Relaxed structures: Fm-3m ThP(100) on Fm-3m HfN(100)

5 cells of ThP(100) on 8 of HfN(100), with [031] along [001]; the film is strained by −2.5% and −2.5% in the plane and +0.7% along its normal. The learned potential PET-MAD placed the film on the substrate, for up to three pairs of terminations. DFT then relaxed up to 6 Å on each side of the interface, with the rest of the substrate held and the rest of the film rigid, and the same atoms of each slab alone.

The strained slab of Fm-3m ThP(100) alone (20 P and 20 Th atoms), relaxed in r2SCAN+rVV10:
40
Lattice="6.3839 6.3839 0 -6.3839 6.3839 0 0 0 22.4" pbc="T T F"
P -0.294 0.668 6.676
P 0.983 4.499 6.676
P -2.847 5.776 6.676
P 2.26 8.329 6.676
P -1.57 9.606 6.676
Th -1.571 3.222 6.908
Th 3.537 5.776 6.908
Th -0.294 7.053 6.908
Th -4.124 8.329 6.908
Th 0.983 10.883 6.908
Th -0.295 0.67 9.718
P -1.572 3.224 9.735
Th 0.982 4.501 9.718
Th -2.848 5.777 9.718
P 3.536 5.778 9.735
P -0.295 7.054 9.735
P -4.125 8.331 9.735
Th 2.259 8.331 9.718
Th -1.572 9.608 9.718
P 0.982 10.885 9.735
P -0.297 0.671 12.666
Th -1.573 3.226 12.655
P 0.98 4.501 12.666
P -2.851 5.778 12.666
Th 3.534 5.779 12.655
Th -0.296 7.056 12.655
Th -4.127 8.333 12.655
P 2.257 8.331 12.666
P -1.574 9.608 12.666
Th 0.98 10.886 12.655
Th -0.294 0.666 15.47
Th 0.982 4.497 15.47
Th -2.848 5.773 15.47
Th 2.259 8.327 15.47
Th -1.571 9.604 15.47
P -1.572 3.219 15.679
P 3.535 5.773 15.679
P -0.295 7.05 15.679
P -4.125 8.326 15.679
P 0.982 10.88 15.679
